Relaxed structures: La2Zn2Al4SiGe

In La2Zn2Al4SiGe, every La atom was replaced by Y, Ce, Pr or Lu. Each began in the structure of La2Zn2Al4SiGe, and the atoms and the lattice relaxed within its symmetry.

La2Zn2Al4SiGe (Amm2), relaxed in PBEsol (our DFT code):
{"group": "Amm2", "cell": {"a": 5.953, "b": 5.957, "c": 10.83}, "sites": [["Al", "8f", 0.2548, 0.2465, 0.2468], ["Ge", "2a", 0, 0, 0.6018], ["La", "2a", 0, 0, 0.9968], ["La", "2b", 0.5, 0, 0.4974], ["Si", "2b", 0.5, 0, 0.1009], ["Zn", "2a", 0, 0, 0.3736], ["Zn", "2b", 0.5, 0, 0.8777]]}

La2Zn2Al4SiGe (Amm2), relaxed in optB86b-vdW (VASP):
{"group": "Amm2", "cell": {"a": 6.001, "b": 6.003, "c": 10.913}, "sites": [["Al", "8f", 0.2559, 0.2459, 0.247], ["Ge", "2a", 0, 0, 0.6022], ["La", "2a", 0, 0, 0.9962], ["La", "2b", 0.5, 0, 0.4971], ["Si", "2b", 0.5, 0, 0.1018], ["Zn", "2a", 0, 0, 0.3723], ["Zn", "2b", 0.5, 0, 0.8775]]}

La2Zn2Al4SiGe (Amm2), relaxed in rev-vdW-DF2 (CP2K):
{"group": "Amm2", "cell": {"a": 6.038, "b": 6.039, "c": 10.966}, "sites": [["Al", "8f", 0.2563, 0.2453, 0.247], ["Ge", "2a", 0, 0, 0.6033], ["La", "2a", 0, 0, 0.9957], ["La", "2b", 0.5, 0, 0.4963], ["Si", "2b", 0.5, 0, 0.1023], ["Zn", "2a", 0, 0, 0.3726], ["Zn", "2b", 0.5, 0, 0.8772]]}

Y2Zn2Al4SiGe (Amm2), relaxed in r2SCAN (our DFT code):
{"group": "Amm2", "cell": {"a": 5.78, "b": 5.788, "c": 10.893}, "sites": [["Al", "8f", 0.2547, 0.2474, 0.2473], ["Ge", "2a", 0, 0, 0.5986], ["Si", "2b", 0.5, 0, 0.0983], ["Y", "2a", 0, 0, 0.995], ["Y", "2b", 0.5, 0, 0.4941], ["Zn", "2a", 0, 0, 0.3776], ["Zn", "2b", 0.5, 0, 0.8822]]}

Y2Zn2Al4SiGe (Amm2), relaxed in HSE06 (our DFT code):
{"group": "Amm2", "cell": {"a": 5.794, "b": 5.809, "c": 10.951}, "sites": [["Al", "8f", 0.2546, 0.2473, 0.2467], ["Ge", "2a", 0, 0, 0.5988], ["Si", "2b", 0.5, 0, 0.0984], ["Y", "2a", 0, 0, 0.9962], ["Y", "2b", 0.5, 0, 0.495], ["Zn", "2a", 0, 0, 0.378], ["Zn", "2b", 0.5, 0, 0.8822]]}

Ce2Zn2Al4SiGe (Amm2), spin-polarized, relaxed in HSE06 (our DFT code) (doubtful):
{"group": "Amm2", "cell": {"a": 5.967, "b": 5.973, "c": 10.891}, "sites": [["Al", "8f", 0.2553, 0.2458, 0.246], ["Ce", "2a", 0, 0, 0.9972], ["Ce", "2b", 0.5, 0, 0.4974], ["Ge", "2a", 0, 0, 0.6027], ["Si", "2b", 0.5, 0, 0.1012], ["Zn", "2a", 0, 0, 0.3747], ["Zn", "2b", 0.5, 0, 0.8783]]}

Pr2Zn2Al4SiGe (Amm2), spin-polarized, relaxed in HSE06 (our DFT code):
{"group": "Amm2", "cell": {"a": 5.945, "b": 5.947, "c": 10.882}, "sites": [["Al", "8f", 0.2554, 0.2462, 0.2462], ["Ge", "2a", 0, 0, 0.6017], ["Pr", "2a", 0, 0, 0.9972], ["Pr", "2b", 0.5, 0, 0.4972], ["Si", "2b", 0.5, 0, 0.1012], ["Zn", "2a", 0, 0, 0.3745], ["Zn", "2b", 0.5, 0, 0.8787]]}

Lu2Zn2Al4SiGe (Amm2), relaxed in optB86b-vdW (VASP):
{"group": "Amm2", "cell": {"a": 5.703, "b": 5.71, "c": 10.987}, "sites": [["Al", "8f", 0.2546, 0.248, 0.2477], ["Ge", "2a", 0, 0, 0.5964], ["Lu", "2a", 0, 0, 0.9935], ["Lu", "2b", 0.5, 0, 0.4935], ["Si", "2b", 0.5, 0, 0.0974], ["Zn", "2a", 0, 0, 0.3788], ["Zn", "2b", 0.5, 0, 0.8848]]}

Lu2Zn2Al4SiGe (Amm2), relaxed in r2SCAN (our DFT code):
{"group": "Amm2", "cell": {"a": 5.701, "b": 5.709, "c": 10.861}, "sites": [["Al", "8f", 0.2541, 0.2478, 0.2476], ["Ge", "2a", 0, 0, 0.5974], ["Lu", "2a", 0, 0, 0.9935], ["Lu", "2b", 0.5, 0, 0.4932], ["Si", "2b", 0.5, 0, 0.0974], ["Zn", "2a", 0, 0, 0.3794], ["Zn", "2b", 0.5, 0, 0.884]]}

Lu2Zn2Al4SiGe (Amm2), relaxed in HISS (our DFT code):
{"group": "Amm2", "cell": {"a": 5.721, "b": 5.738, "c": 10.882}, "sites": [["Al", "8f", 0.2539, 0.2477, 0.2471], ["Ge", "2a", 0, 0, 0.5979], ["Lu", "2a", 0, 0, 0.9944], ["Lu", "2b", 0.5, 0, 0.4941], ["Si", "2b", 0.5, 0, 0.0979], ["Zn", "2a", 0, 0, 0.3793], ["Zn", "2b", 0.5, 0, 0.8834]]}

Lu2Zn2Al4SiGe (Amm2), relaxed in HSE06 (our DFT code):
{"group": "Amm2", "cell": {"a": 5.737, "b": 5.755, "c": 10.947}, "sites": [["Al", "8f", 0.2541, 0.2477, 0.247], ["Ge", "2a", 0, 0, 0.5977], ["Lu", "2a", 0, 0, 0.9948], ["Lu", "2b", 0.5, 0, 0.4944], ["Si", "2b", 0.5, 0, 0.0978], ["Zn", "2a", 0, 0, 0.3791], ["Zn", "2b", 0.5, 0, 0.8835]]}

Lu2Zn2Al4SiGe (Amm2), held on the lattice of La2Zn2Al4SiGe, relaxed in PBEsol (our DFT code):
{"group": "Amm2", "cell": {"a": 5.952, "b": 5.957, "c": 10.83}, "sites": [["Al", "8f", 0.255, 0.2466, 0.2473], ["Ge", "2a", 0, 0, 0.5997], ["Lu", "2a", 0, 0, 0.9951], ["Lu", "2b", 0.5, 0, 0.4941], ["Si", "2b", 0.5, 0, 0.0987], ["Zn", "2a", 0, 0, 0.3771], ["Zn", "2b", 0.5, 0, 0.8811]]}

Lu2Zn2Al4SiGe (Amm2), held on the lattice of La2Zn2Al4SiGe, relaxed in r2SCAN (our DFT code):
{"group": "Amm2", "cell": {"a": 6.014, "b": 6.015, "c": 10.864}, "sites": [["Al", "8f", 0.2558, 0.2457, 0.2474], ["Ge", "2a", 0, 0, 0.6009], ["Lu", "2a", 0, 0, 0.9951], ["Lu", "2b", 0.5, 0, 0.4933], ["Si", "2b", 0.5, 0, 0.0994], ["Zn", "2a", 0, 0, 0.3766], ["Zn", "2b", 0.5, 0, 0.8803]]}

Lu2Zn2Al4SiGe (Amm2), held on the lattice of La2Zn2Al4SiGe, relaxed in HSE06 (our DFT code):
{"group": "Amm2", "cell": {"a": 6.015, "b": 6.018, "c": 10.914}, "sites": [["Al", "8f", 0.2557, 0.2457, 0.2465], ["Ge", "2a", 0, 0, 0.6015], ["Lu", "2a", 0, 0, 0.9959], ["Lu", "2b", 0.5, 0, 0.4945], ["Si", "2b", 0.5, 0, 0.1001], ["Zn", "2a", 0, 0, 0.3769], ["Zn", "2b", 0.5, 0, 0.8803]]}
